Relaxed point defects in MgB2C2 (Cmce)

Each is one defect in a periodic cell, named by the atoms that it adds and removes. Nearby atoms may have rearranged, and its site needn't be the most stable one. Unless it was free, the lattice is the bulk crystal's, which may come from another functional.

C in place of one Mg atom (B48C49Mg23, charge -4), loosely relaxed in r2SCAN:
120
Lattice="-5.4405 -4.7144 7.4135 -5.4405 4.7144 -7.4135 0 -9.4288 -7.4135" pbc="T T T"
B -5.436 -3.853 -13.255
C -5.436 -5.444 -13.238
Mg -5.442 -2.528 -11.316
Mg -5.435 -6.42 -11.01
C -5.445 -4.181 -10.094
C -6.795 -1.663 -9.591
C -4.093 -1.664 -9.583
B -6.75 -3.273 -9.406
B -4.137 -3.271 -9.397
B -5.445 -0.875 -9.448
C -5.443 0.736 -9.385
B -6.83 -7.898 -9.183
B -4.054 -7.9 -9.187
B -8.168 -5.613 -9.214
B -2.716 -5.614 -9.213
C -6.816 -6.361 -8.982
C -4.068 -6.363 -8.982
B -5.442 -5.466 -9.049
C -5.443 -3.883 -8.594
Mg -7.065 -4.499 -7.36
Mg -3.817 -4.503 -7.363
Mg -5.441 -7.213 -7.319
Mg -5.44 2.058 -7.335
C -9.517 -7.753 -5.856
C -1.355 -7.755 -5.852
B -9.476 -6.182 -5.67
B -1.399 -6.183 -5.664
C -8.158 -10.094 -5.584
C -2.716 -10.095 -5.588
B -8.153 -8.516 -5.602
B -2.719 -8.515 -5.598
C -8.153 -5.374 -5.552
C -5.435 -5.433 -5.59
C -2.72 -5.374 -5.551
B -5.438 -3.843 -5.596
B -6.826 3.233 -5.575
B -4.047 3.232 -5.573
B -6.826 -6.182 -5.494
B -4.046 -6.183 -5.488
B -8.138 -3.794 -5.456
B -2.736 -3.794 -5.459
C -6.787 -3.047 -5.531
C -4.089 -3.047 -5.538
B -6.793 -1.487 -5.505
B -4.081 -1.488 -5.511
C -8.143 -0.667 -5.514
C -2.732 -0.666 -5.519
C -5.437 -10.162 -5.403
B -5.437 -8.577 -5.364
C -6.792 -7.762 -5.366
C -4.08 -7.763 -5.355
C -6.789 1.684 -5.363
C -4.085 1.684 -5.362
B -5.437 0.868 -5.308
C -5.437 -0.706 -5.22
Mg -7.133 -9.41 -3.687
Mg -3.751 -9.414 -3.69
Mg -9.23 -4.745 -3.686
Mg -1.654 -4.739 -3.682
Mg -5.439 -2.566 -3.705
Mg -7.021 0.063 -3.665
Mg -3.856 0.059 -3.668
Mg -5.443 -6.795 -3.593
C -6.793 -11.083 -2.055
C -4.092 -11.083 -2.054
B -5.442 -10.26 -2.057
C -5.444 -8.695 -1.971
C -6.794 -1.648 -1.976
C -4.092 -1.649 -1.975
B -5.442 -0.811 -1.957
B -6.834 -12.649 -1.922
B -4.05 -12.649 -1.918
C -8.168 -8.763 -1.852
C -2.718 -8.763 -1.852
B -8.202 -5.646 -1.856
B -2.686 -5.644 -1.855
C -8.162 0.692 -1.852
C -2.721 0.69 -1.858
C -5.443 0.753 -1.936
B -6.857 -7.951 -1.786
B -4.031 -7.95 -1.791
C -8.171 -4.038 -1.827
C -2.714 -4.035 -1.816
B -9.493 -3.223 -1.804
B -6.841 -3.22 -1.839
B -4.045 -3.221 -1.833
B -1.392 -3.224 -1.793
B -8.16 -0.888 -1.847
B -2.726 -0.889 -1.847
C -9.532 -1.646 -1.676
C -1.354 -1.647 -1.67
C -6.801 -6.378 -1.626
C -4.084 -6.376 -1.634
B -5.441 -5.561 -1.625
C -5.443 -3.967 -1.629
Mg -5.441 -11.49 -0.128
Mg -5.441 -2.119 -0.055
Mg -7.133 -4.754 0.011
Mg -3.75 -4.751 0.016
Mg -9.24 0.01 -0.029
Mg -1.64 0.013 -0.032
Mg -5.446 -7.337 0.084
C -5.438 -5.451 1.734
B -5.435 -3.875 1.685
C -6.788 -3.053 1.686
C -4.084 -3.052 1.681
B -6.828 -1.484 1.824
B -4.046 -1.483 1.817
C -5.437 -10.155 1.914
B -6.836 -6.195 1.928
B -4.038 -6.196 1.935
B -8.159 -3.809 1.88
B -2.713 -3.809 1.88
B -5.437 -8.578 2.038
C -6.787 -7.762 2.081
C -4.087 -7.762 2.09
Mg -5.443 -2.592 3.628
Mg -5.443 -6.839 3.801
B -5.443 -5.549 5.721
C -5.444 -3.97 5.659

C in place of one Mg atom (B48C49Mg23, charge +1, atomic moments summing to 0.6 μB), loosely relaxed in r2SCAN:
120
Lattice="-5.4405 -4.7144 7.4135 -5.4405 4.7144 -7.4135 0 -9.4288 -7.4135" pbc="T T T"
B -5.429 -3.869 -13.188
C -5.451 -5.445 -13.127
Mg -5.478 -2.626 -11.206
Mg -5.411 -6.76 -11.077
C -6.824 -1.68 -9.476
C -4.116 -1.671 -9.477
B -5.473 -0.859 -9.472
C -5.48 0.718 -9.437
B -4.077 -7.947 -9.256
B -2.736 -5.627 -9.34
B -6.852 -3.242 -9.3
B -4.072 -3.234 -9.339
B -8.184 -5.635 -9.183
C -4.107 -6.382 -9.111
B -5.459 -5.566 -9.069
C -5.459 -3.989 -9.118
B -6.822 -7.939 -9.008
C -6.81 -6.395 -8.972
Mg -5.447 -2.084 -7.503
Mg -7.083 -4.697 -7.383
Mg -3.753 -4.692 -7.444
Mg -5.447 2.112 -7.379
Mg -5.329 -7.272 -7.291
C -8.157 -9.172 -7.211
C -8.173 -10.178 -6.214
B -8.154 -8.328 -5.854
C -1.353 -7.764 -5.756
B -5.436 -3.856 -5.759
C -6.79 -3.04 -5.755
C -4.087 -3.038 -5.778
C -9.562 -7.728 -5.709
C -5.438 -5.435 -5.698
B -4.095 3.228 -5.744
B -9.511 -6.177 -5.559
B -1.402 -6.192 -5.591
C -2.726 -5.375 -5.567
B -8.164 -3.797 -5.551
B -2.723 -3.797 -5.569
B -6.829 -1.475 -5.578
B -4.047 -1.476 -5.609
C -2.717 -0.661 -5.577
C -5.469 -10.15 -5.498
C -2.729 -10.098 -5.516
B -2.718 -8.522 -5.547
B -6.833 -6.175 -5.503
B -4.048 -6.185 -5.509
C -8.165 -5.374 -5.545
C -8.162 -0.67 -5.514
B -6.835 3.237 -5.479
B -5.438 -8.572 -5.414
C -4.082 -7.761 -5.354
C -6.772 -7.748 -5.401
C -5.432 -0.724 -5.379
B -5.437 0.865 -5.357
C -4.071 1.692 -5.421
C -6.791 1.669 -5.318
Mg -7.158 -9.372 -3.831
Mg -5.455 -2.636 -3.79
Mg -3.78 -9.432 -3.681
Mg -9.254 -4.718 -3.708
Mg -1.664 -4.709 -3.708
Mg -7.055 -0.039 -3.674
Mg -3.773 -0.016 -3.729
Mg -5.432 -6.807 -3.624
C -6.813 -11.105 -2.11
B -5.46 -10.302 -2.068
C -6.833 -1.666 -2.051
C -4.09 -11.143 -1.96
C -5.45 -8.713 -2.043
C -4.121 -1.666 -2.041
B -5.475 -0.854 -2.013
B -6.854 -12.671 -1.938
C -8.182 -8.765 -1.932
B -6.845 -7.962 -1.857
B -8.183 -5.638 -1.863
B -2.748 -5.635 -1.863
C -8.191 -4.061 -1.868
C -2.752 -4.056 -1.863
B -9.528 -3.247 -1.861
B -6.873 -3.245 -1.918
B -4.076 -3.247 -1.903
C -5.5 0.724 -1.948
C -2.751 0.663 -1.885
C -2.737 -8.782 -1.824
B -4.067 -7.962 -1.809
B -1.423 -3.238 -1.816
B -2.748 -0.912 -1.845
B -4.113 -12.681 -1.66
C -6.811 -6.397 -1.662
C -4.111 -6.394 -1.652
B -5.463 -5.572 -1.661
C -5.471 -3.987 -1.714
C -9.574 -1.695 -1.728
B -8.213 -1.001 -1.72
C -1.38 -1.667 -1.642
C -8.179 0.575 -1.208
Mg -5.347 -2.155 -0.123
Mg -5.471 -11.526 -0.042
Mg -7.097 -4.728 -0.031
Mg -3.763 -4.741 0.016
Mg -1.626 -0.005 0.003
Mg -5.463 -7.348 0.078
C -6.789 -3.053 1.61
B -6.796 -1.5 1.605
C -5.438 -5.447 1.707
B -5.437 -3.871 1.663
C -4.086 -3.051 1.68
B -8.162 -3.806 1.803
B -4.058 -1.485 1.825
B -6.831 -6.194 1.885
B -4.052 -6.202 1.911
B -2.718 -3.807 1.899
C -5.458 -10.15 2.031
C -6.799 -7.755 2.044
B -5.449 -8.572 2.053
C -4.092 -7.762 2.053
Mg -5.424 -2.672 3.655
Mg -5.45 -6.799 3.791
C -5.47 -3.995 5.702
B -5.454 -5.568 5.765

C in place of one Mg atom (B48C49Mg23, charge -1, atomic moments summing to 0.6 μB), loosely relaxed in r2SCAN:
120
Lattice="-5.4405 -4.7144 7.4135 -5.4405 4.7144 -7.4135 0 -9.4288 -7.4135" pbc="T T T"
B -5.388 -3.895 -13.231
C -5.437 -5.469 -13.139
Mg -5.452 -2.649 -11.241
Mg -5.402 -6.768 -11.076
C -6.831 -1.669 -9.463
C -4.125 -1.662 -9.463
B -5.479 -0.85 -9.46
C -5.483 0.727 -9.428
B -2.754 -5.618 -9.299
B -6.866 -3.232 -9.306
B -4.087 -3.225 -9.311
B -4.089 -7.951 -9.218
B -8.201 -5.625 -9.242
C -4.122 -6.378 -9.071
B -5.478 -5.558 -9.065
C -5.476 -3.978 -9.118
B -6.82 -7.942 -9.002
C -6.826 -6.367 -9.033
C -7.801 -8.549 -7.707
Mg -5.457 -2.089 -7.48
Mg -7.099 -4.711 -7.401
Mg -3.786 -4.731 -7.413
Mg -5.418 -7.342 -7.268
Mg -5.364 2.193 -7.321
B -8.087 -8.526 -6.088
C -9.521 -7.765 -5.857
C -8.137 -10.153 -5.754
C -1.329 -7.78 -5.758
C -4.075 -3.065 -5.755
C -5.42 -5.459 -5.694
B -5.423 -3.882 -5.74
C -6.778 -3.064 -5.731
B -9.473 -6.233 -5.618
B -1.376 -6.216 -5.595
C -8.144 -5.401 -5.566
C -2.706 -5.399 -5.562
B -2.707 -3.826 -5.567
B -4.035 -1.503 -5.591
C -2.708 -0.693 -5.557
B -4.023 3.244 -5.62
C -5.421 -10.178 -5.476
C -2.707 -10.112 -5.535
B -2.694 -8.537 -5.53
B -6.809 -6.217 -5.523
B -4.03 -6.213 -5.492
B -8.147 -3.832 -5.543
B -6.819 -1.496 -5.547
C -8.151 -0.69 -5.493
B -6.814 3.226 -5.491
B -5.423 -8.597 -5.371
C -6.751 -7.774 -5.404
C -5.424 -0.752 -5.369
C -4.068 1.659 -5.365
C -4.059 -7.777 -5.307
B -5.428 0.839 -5.344
C -6.781 1.65 -5.303
Mg -7.367 -9.298 -3.895
Mg -5.454 -2.63 -3.773
Mg -3.819 -9.444 -3.709
Mg -9.245 -4.759 -3.724
Mg -1.659 -4.726 -3.698
Mg -3.8 -0.01 -3.713
Mg -5.467 -6.847 -3.624
Mg -7.091 0.042 -3.61
C -6.844 -11.088 -2.09
B -5.502 -10.27 -2.071
B -6.886 -12.656 -1.952
C -4.136 -11.103 -2.049
C -5.476 -8.693 -1.994
C -4.125 -1.666 -2.027
C -6.839 -1.65 -1.985
B -5.47 -0.845 -1.991
B -4.184 -12.65 -1.861
C -8.202 -8.753 -1.882
C -8.196 -4.048 -1.858
B -9.533 -3.237 -1.858
B -6.875 -3.23 -1.887
B -4.085 -3.236 -1.876
C -5.47 0.719 -1.938
C -2.764 0.667 -1.866
C -2.756 -8.767 -1.843
B -6.865 -7.951 -1.822
B -4.086 -7.951 -1.806
B -8.193 -5.623 -1.846
B -2.757 -5.624 -1.85
C -2.757 -4.047 -1.839
B -1.424 -3.231 -1.795
B -2.755 -0.906 -1.845
B -5.475 -5.563 -1.656
C -5.479 -3.98 -1.705
C -9.587 -1.678 -1.723
C -1.385 -1.661 -1.657
B -8.227 -0.992 -1.719
C -6.826 -6.383 -1.645
C -4.123 -6.381 -1.645
C -8.288 0.659 -1.577
Mg -5.44 -11.569 -0.082
Mg -5.43 -2.106 -0.053
Mg -7.105 -4.719 0.002
Mg -3.777 -4.729 0.034
Mg -1.625 -0.005 0.007
Mg -5.458 -7.351 0.087
C -5.426 -5.478 1.699
B -5.422 -3.896 1.672
C -6.775 -3.087 1.668
C -4.069 -3.076 1.664
B -6.824 -1.503 1.748
B -4.035 -1.498 1.806
B -6.821 -6.222 1.888
B -4.038 -6.228 1.915
B -8.149 -3.826 1.859
B -2.705 -3.826 1.9
C -5.43 -10.189 2.033
C -6.781 -7.788 2.047
B -5.428 -8.609 2.056
C -4.078 -7.789 2.062
Mg -5.521 -2.581 3.588
Mg -5.451 -6.821 3.786
C -5.511 -3.983 5.612
B -5.473 -5.552 5.73

C in place of one Mg atom (B48C49Mg23, charge -3, atomic moments summing to 0.5 μB), loosely relaxed in r2SCAN:
120
Lattice="-5.4405 -4.7144 7.4135 -5.4405 4.7144 -7.4135 0 -9.4288 -7.4135" pbc="T T T"
B -5.437 -3.862 -13.255
C -5.436 -5.45 -13.232
Mg -5.439 -2.523 -11.34
Mg -5.437 -6.503 -11.009
C -5.44 -4.2 -10.098
C -6.794 -1.652 -9.582
C -4.096 -1.651 -9.573
B -6.79 -3.22 -9.371
B -4.1 -3.22 -9.37
B -5.444 -0.863 -9.449
C -5.444 0.742 -9.399
B -6.833 -7.902 -9.18
B -4.053 -7.902 -9.185
B -8.162 -5.608 -9.207
B -2.724 -5.61 -9.207
B -5.445 -5.486 -9.052
C -6.819 -6.364 -8.97
C -4.069 -6.364 -8.968
C -5.443 -3.896 -8.646
Mg -5.44 -7.245 -7.31
Mg -7.047 -4.547 -7.34
Mg -3.833 -4.546 -7.342
Mg -5.439 2.059 -7.33
C -9.52 -7.756 -5.851
C -1.353 -7.757 -5.847
B -9.474 -6.184 -5.67
B -1.4 -6.185 -5.664
C -8.157 -10.096 -5.576
C -2.716 -10.097 -5.578
B -8.155 -8.518 -5.597
B -2.718 -8.518 -5.593
C -5.436 -5.439 -5.608
B -5.436 -3.845 -5.61
C -6.785 -3.051 -5.552
C -4.087 -3.05 -5.557
B -6.827 3.23 -5.568
B -4.046 3.23 -5.565
B -6.827 -6.191 -5.492
B -4.046 -6.19 -5.486
C -8.153 -5.38 -5.548
C -2.72 -5.379 -5.547
B -8.137 -3.796 -5.465
B -2.735 -3.795 -5.468
B -6.793 -1.491 -5.516
B -4.08 -1.49 -5.522
C -8.142 -0.669 -5.521
C -2.731 -0.669 -5.525
C -5.436 -10.166 -5.391
B -5.436 -8.581 -5.355
C -6.792 -7.767 -5.357
C -6.786 1.68 -5.355
C -4.085 1.681 -5.354
C -4.08 -7.767 -5.348
B -5.436 0.86 -5.306
C -5.436 -0.714 -5.225
Mg -7.131 -9.413 -3.689
Mg -3.752 -9.417 -3.692
Mg -9.233 -4.727 -3.694
Mg -1.647 -4.722 -3.691
Mg -5.438 -2.568 -3.716
Mg -3.85 0.047 -3.671
Mg -7.027 0.051 -3.669
Mg -5.443 -6.791 -3.602
C -6.797 -11.074 -2.052
C -4.091 -11.072 -2.051
B -5.444 -10.254 -2.049
C -5.445 -8.683 -1.969
C -6.795 -1.645 -1.979
C -4.092 -1.644 -1.977
B -5.443 -0.811 -1.963
B -6.835 -12.643 -1.918
B -4.05 -12.642 -1.915
B -8.189 -5.628 -1.863
B -2.7 -5.627 -1.866
C -8.165 0.695 -1.851
C -2.721 0.694 -1.856
C -5.443 0.757 -1.944
C -8.176 -8.748 -1.841
C -2.712 -8.746 -1.84
B -6.85 -7.94 -1.786
B -4.039 -7.938 -1.793
C -8.169 -4.034 -1.833
C -2.718 -4.032 -1.824
B -9.494 -3.218 -1.81
B -6.838 -3.214 -1.843
B -4.047 -3.214 -1.837
B -1.392 -3.219 -1.801
B -8.161 -0.885 -1.847
B -2.725 -0.886 -1.846
C -9.534 -1.645 -1.674
C -1.353 -1.646 -1.669
C -6.801 -6.371 -1.627
C -4.086 -6.368 -1.638
B -5.443 -5.55 -1.628
C -5.443 -3.967 -1.642
Mg -5.443 -11.501 -0.124
Mg -5.44 -2.108 -0.052
Mg -7.13 -4.74 0.016
Mg -3.75 -4.74 0.021
Mg -9.237 0.006 -0.024
Mg -1.643 0.01 -0.027
Mg -5.446 -7.328 0.094
C -5.436 -5.452 1.72
B -5.436 -3.875 1.68
C -6.789 -3.054 1.684
C -4.084 -3.054 1.679
B -6.828 -1.486 1.83
B -4.045 -1.486 1.824
C -5.437 -10.158 1.922
B -6.837 -6.197 1.922
B -4.036 -6.197 1.928
B -8.161 -3.81 1.882
B -2.712 -3.81 1.881
B -5.436 -8.58 2.037
C -6.787 -7.765 2.078
C -4.085 -7.764 2.085
Mg -5.443 -2.599 3.628
Mg -5.442 -6.826 3.795
B -5.443 -5.545 5.725
C -5.444 -3.964 5.661

Mg in place of one C atom (B48C47Mg25, charge +2), loosely relaxed in r2SCAN:
120
Lattice="-5.4405 -4.7144 7.4135 -5.4405 4.7144 -7.4135 0 -9.4288 -7.4135" pbc="T T T"
C -5.429 -5.472 -13.167
B -5.425 -3.891 -13.217
Mg -5.437 -2.65 -11.227
Mg -5.48 -6.747 -11.081
C -6.794 -1.646 -9.49
C -4.087 -1.648 -9.471
B -5.442 -0.834 -9.48
C -5.442 0.749 -9.444
B -4.056 -7.906 -9.302
B -8.155 -5.595 -9.276
B -2.715 -5.594 -9.29
B -6.828 -3.209 -9.318
B -4.045 -3.213 -9.318
B -6.838 -7.919 -9.238
C -6.791 -6.359 -9.085
C -4.083 -6.359 -9.1
B -5.437 -5.543 -9.088
C -5.437 -3.961 -9.118
Mg -5.408 -2.089 -7.524
Mg -5.424 -7.345 -7.358
Mg -7.062 -4.721 -7.441
Mg -3.781 -4.722 -7.443
Mg -5.442 2.102 -7.36
C -9.505 -7.795 -5.802
C -1.338 -7.791 -5.819
B -5.409 -3.889 -5.768
C -6.765 -3.069 -5.756
C -4.056 -3.063 -5.768
C -5.414 -5.468 -5.735
C -8.143 -10.138 -5.565
C -2.712 -10.129 -5.631
B -8.136 -8.551 -5.588
B -2.71 -8.544 -5.625
B -9.466 -6.236 -5.634
B -1.37 -6.229 -5.638
C -8.14 -5.409 -5.58
C -2.688 -5.399 -5.597
B -8.12 -3.842 -5.588
B -2.688 -3.826 -5.611
B -6.795 -1.511 -5.616
B -4.028 -1.516 -5.579
C -8.137 -0.672 -5.559
B -6.822 3.209 -5.587
B -6.808 -6.221 -5.54
B -4.023 -6.215 -5.547
B -4.043 3.205 -5.541
C -5.423 -10.195 -5.442
B -5.422 -8.606 -5.397
C -6.772 -7.79 -5.383
C -4.066 -7.785 -5.399
C -5.422 -0.755 -5.436
C -2.683 -0.682 -5.434
B -5.449 0.834 -5.418
C -6.789 1.646 -5.427
C -4.103 1.646 -5.39
Mg -5.467 -2.68 -3.768
Mg -7.089 -9.397 -3.712
Mg -3.724 -9.371 -3.733
Mg -9.177 -4.802 -3.706
Mg -1.643 -4.749 -3.73
Mg -7.118 0.019 -3.694
Mg -4.052 0.009 -3.713
Mg -5.422 -6.801 -3.639
C -4.077 -11.065 -2.064
C -6.781 -11.048 -2.063
B -5.429 -10.232 -2.061
C -4.113 -1.644 -2.053
C -5.434 -8.662 -2.036
C -6.809 -1.651 -2.036
B -5.468 -0.834 -2.04
C -2.715 0.7 -1.995
C -5.452 0.761 -2.039
B -6.824 -12.592 -1.942
B -4.037 -12.636 -1.919
C -8.161 -8.738 -1.873
C -2.712 -8.736 -1.863
B -2.721 -5.604 -1.873
C -2.722 -4.023 -1.881
B -6.841 -3.219 -1.863
B -4.052 -3.212 -1.897
B -1.401 -3.214 -1.859
B -2.754 -0.892 -1.902
C -8.165 0.689 -1.854
B -6.832 -7.924 -1.831
B -4.04 -7.92 -1.833
B -8.159 -5.614 -1.829
C -8.164 -4.038 -1.818
B -9.482 -3.231 -1.798
B -8.17 -0.893 -1.848
C -6.792 -6.366 -1.65
C -4.088 -6.359 -1.674
B -5.443 -5.544 -1.658
C -5.445 -3.959 -1.698
C -1.366 -1.632 -1.735
C -9.532 -1.654 -1.648
Mg -5.423 -11.493 -0.103
Mg -5.442 -2.107 -0.096
Mg -1.652 0.01 -0.056
Mg -5.451 -7.346 0.048
Mg -7.084 -4.753 0.037
Mg -3.813 -4.726 -0.026
Mg -9.209 -0.015 -0.002
B -5.436 -3.89 1.691
C -4.082 -3.113 1.658
B -2.702 -3.822 1.823
C -6.793 -3.126 1.781
B -4.032 -1.51 1.769
B -3.831 -6.34 1.905
B -8.19 -3.827 1.907
B -6.82 -1.516 1.853
C -5.415 -10.21 1.967
B -5.42 -8.646 1.991
C -6.722 -7.801 1.978
C -4.087 -7.811 1.993
B -6.843 -6.27 2.05
Mg -5.25 -2.454 3.592
Mg -6.759 -4.734 3.737
Mg -5.279 -6.997 3.796
C -5.445 -3.962 5.607
B -5.432 -5.551 5.706

Mg in place of one C atom (B48C47Mg25, charge +4), loosely relaxed in r2SCAN:
120
Lattice="-5.4405 -4.7144 7.4135 -5.4405 4.7144 -7.4135 0 -9.4288 -7.4135" pbc="T T T"
B -5.43 -3.868 -13.156
C -5.43 -5.453 -13.105
Mg -5.439 -2.654 -11.179
Mg -5.401 -6.774 -11.009
C -4.104 -1.638 -9.463
B -5.456 -0.815 -9.417
C -5.461 0.766 -9.439
B -6.836 -7.921 -9.254
B -2.721 -5.602 -9.278
B -4.049 -3.216 -9.31
C -6.816 -1.635 -9.316
B -4.045 -7.92 -9.232
B -8.172 -5.606 -9.193
B -6.817 -3.218 -9.226
C -6.796 -6.364 -9.051
C -4.086 -6.358 -9.067
B -5.434 -5.548 -9.061
C -5.437 -3.966 -9.095
Mg -5.21 -2.094 -7.519
Mg -9.201 -9.397 -7.432
Mg -1.656 -9.39 -7.396
Mg -6.965 -4.909 -7.372
Mg -3.724 -4.766 -7.403
Mg -5.407 2.128 -7.368
Mg -5.401 -7.405 -7.328
C -9.517 -7.77 -5.764
C -6.783 -3.087 -5.797
C -1.335 -7.761 -5.717
C -5.422 -5.466 -5.679
B -5.399 -3.899 -5.741
C -4.079 -3.059 -5.701
C -8.158 -10.108 -5.568
B -8.153 -8.528 -5.558
B -9.479 -6.22 -5.572
B -1.376 -6.199 -5.552
B -8.14 -3.894 -5.562
B -6.74 -1.576 -5.641
B -4.038 -1.5 -5.56
C -2.713 -10.083 -5.523
B -2.705 -8.502 -5.514
B -6.809 -6.232 -5.47
B -4.029 -6.206 -5.473
C -8.137 -5.419 -5.513
C -2.704 -5.386 -5.514
B -2.708 -3.818 -5.519
C -2.717 -0.677 -5.538
B -4.046 3.228 -5.525
B -6.824 3.277 -5.49
C -5.444 -10.16 -5.407
C -5.48 -0.739 -5.441
B -5.423 0.841 -5.387
C -4.091 1.644 -5.377
B -5.429 -8.582 -5.331
C -6.78 -7.78 -5.331
C -4.073 -7.765 -5.298
C -6.759 1.666 -5.341
Mg -7.107 -9.419 -3.708
Mg -9.268 -4.74 -3.688
Mg -1.646 -4.7 -3.662
Mg -5.421 -2.646 -3.736
Mg -7.112 0.016 -3.732
Mg -3.754 0.02 -3.66
Mg -3.763 -9.399 -3.65
Mg -5.434 -6.792 -3.596
C -6.796 -11.063 -2.052
C -6.807 -1.635 -2.1
B -5.451 -0.811 -2.084
C -5.443 0.766 -2.051
C -4.092 -11.051 -2.041
B -5.449 -10.239 -2.037
C -5.46 -8.656 -2.009
C -4.1 -1.628 -2.048
B -6.837 -12.627 -1.864
B -4.05 -12.623 -1.895
C -8.17 -8.735 -1.868
B -6.86 -7.911 -1.852
B -8.177 -5.587 -1.869
C -8.179 -4.012 -1.881
B -6.855 -3.194 -1.901
B -4.066 -3.181 -1.86
B -8.175 -0.877 -1.894
C -8.169 0.702 -1.899
B -4.095 -7.921 -1.762
B -2.742 -5.552 -1.786
C -2.739 -3.995 -1.81
B -9.501 -3.195 -1.847
B -1.404 -3.189 -1.789
B -2.727 -0.878 -1.819
C -2.722 0.697 -1.825
C -2.738 -8.723 -1.681
C -6.815 -6.341 -1.658
C -9.539 -1.63 -1.675
C -4.119 -6.338 -1.558
B -5.473 -5.516 -1.61
C -5.462 -3.936 -1.648
C -1.36 -1.631 -1.61
Mg -5.435 -11.507 -0.068
Mg -5.512 -1.996 -0.105
Mg -2.744 -7.125 -0.007
Mg -7.166 -4.655 -0.017
Mg -3.878 -4.552 0.031
Mg -5.696 -7.374 0.056
B -5.461 -3.861 1.722
C -6.791 -3.063 1.697
C -4.121 -3.028 1.673
B -4.108 -6.274 1.83
C -5.392 -5.434 1.789
B -6.835 -1.484 1.829
B -4.053 -1.426 1.825
C -4.053 -7.786 1.931
B -6.825 -6.198 1.927
B -8.162 -3.815 1.874
B -2.719 -3.362 1.86
B -5.438 -8.598 2.03
C -5.418 -10.168 2.051
C -6.773 -7.762 2.057
Mg -5.474 -2.591 3.69
Mg -5.465 -6.761 3.84
C -5.442 -3.941 5.741
B -5.448 -5.519 5.776

Mg in place of one C atom (B48C47Mg25, charge -2), loosely relaxed in r2SCAN:
120
Lattice="-5.4405 -4.7144 7.4135 -5.4405 4.7144 -7.4135 0 -9.4288 -7.4135" pbc="T T T"
C -5.408 -5.462 -13.067
B -5.52 -3.907 -12.994
Mg -5.412 -2.59 -11.18
Mg -5.408 -6.799 -11.021
C -6.787 -1.614 -9.436
C -4.079 -1.622 -9.43
B -5.433 -0.799 -9.445
C -5.437 0.771 -9.404
B -2.716 -5.569 -9.28
B -8.15 -5.542 -9.271
B -6.818 -3.17 -9.296
B -4.045 -3.179 -9.273
B -6.804 -7.917 -9.218
B -4.043 -7.903 -9.241
C -4.078 -6.338 -9.089
C -5.432 -3.939 -9.077
C -6.79 -6.339 -9.004
B -5.421 -5.517 -9.035
Mg -5.421 -2.066 -7.477
Mg -1.621 -9.426 -7.413
Mg -8.287 -7.096 -7.38
Mg -3.787 -4.671 -7.392
Mg -6.969 -4.597 -7.423
Mg -5.274 -7.38 -7.313
Mg -5.438 2.053 -7.325
B -8.013 -8.719 -5.814
B -9.615 -6.141 -5.784
C -1.369 -7.772 -5.746
C -8.191 -5.462 -5.656
B -5.447 -3.91 -5.712
C -6.817 -3.095 -5.735
C -4.104 -3.088 -5.708
C -2.717 -10.135 -5.565
B -2.732 -8.554 -5.582
B -6.828 -6.248 -5.574
B -1.444 -6.222 -5.55
C -5.455 -5.471 -5.645
B -8.182 -3.868 -5.591
B -6.847 -1.54 -5.58
B -4.061 -1.528 -5.581
C -2.73 -0.721 -5.571
C -8.17 -10.205 -5.506
C -6.803 -7.812 -5.46
B -4.068 -6.226 -5.486
C -2.758 -5.406 -5.516
B -2.748 -3.841 -5.518
C -8.172 -0.716 -5.543
B -6.834 3.202 -5.508
B -4.049 3.158 -5.474
C -5.439 -10.209 -5.429
C -4.086 -7.796 -5.37
C -5.453 -0.779 -5.398
B -5.447 0.797 -5.354
C -6.793 1.634 -5.358
C -4.094 1.594 -5.364
B -5.447 -8.618 -5.342
Mg -5.438 -2.643 -3.782
Mg -7.126 -9.388 -3.742
Mg -3.811 -9.409 -3.719
Mg -9.244 -4.766 -3.743
Mg -1.646 -4.709 -3.684
Mg -7.077 -0.006 -3.703
Mg -3.801 -0.004 -3.701
Mg -5.466 -6.816 -3.63
C -6.793 -11.051 -2.064
B -5.432 -10.239 -2.05
C -4.072 -11.05 -2.017
C -5.432 -8.661 -1.993
C -6.794 -1.623 -2.035
C -4.083 -1.628 -2.035
B -5.436 -0.814 -2.031
C -5.431 0.764 -1.973
B -6.829 -12.628 -1.921
B -4.073 -12.626 -1.888
C -2.708 -8.699 -1.867
B -8.155 -5.574 -1.856
C -8.153 -4.005 -1.877
B -6.829 -3.191 -1.888
B -4.048 -3.186 -1.867
B -2.714 -0.863 -1.859
C -2.714 0.71 -1.867
C -8.154 -8.711 -1.84
B -6.821 -7.907 -1.809
B -4.045 -7.896 -1.819
B -2.716 -5.57 -1.838
C -2.718 -3.999 -1.824
B -9.485 -3.189 -1.832
B -1.389 -3.186 -1.804
B -8.159 -0.867 -1.835
C -8.154 0.718 -1.813
C -6.788 -6.341 -1.658
C -4.081 -6.335 -1.666
B -5.433 -5.527 -1.662
C -5.44 -3.945 -1.685
C -9.518 -1.637 -1.669
C -1.355 -1.627 -1.673
Mg -5.646 -11.434 -0.061
Mg -5.449 -2.091 -0.07
Mg -7.085 -4.721 0
Mg -3.798 -4.714 0.014
Mg -9.34 -0.144 0.039
Mg -5.429 -7.354 0.091
C -5.446 -5.494 1.71
B -5.44 -3.916 1.675
C -6.796 -3.111 1.678
C -4.086 -3.095 1.67
B -6.819 -1.561 1.849
B -4.051 -1.524 1.805
B -4.059 -6.251 1.896
B -6.84 -6.242 1.889
B -8.169 -3.868 1.851
B -2.723 -3.852 1.867
C -5.514 -10.193 2.005
C -4.103 -7.818 2.033
B -5.475 -8.608 2.063
C -6.817 -7.799 2.055
Mg -5.43 -2.621 3.621
Mg -5.442 -6.793 3.807
B -5.445 -5.528 5.748
C -5.445 -3.957 5.657
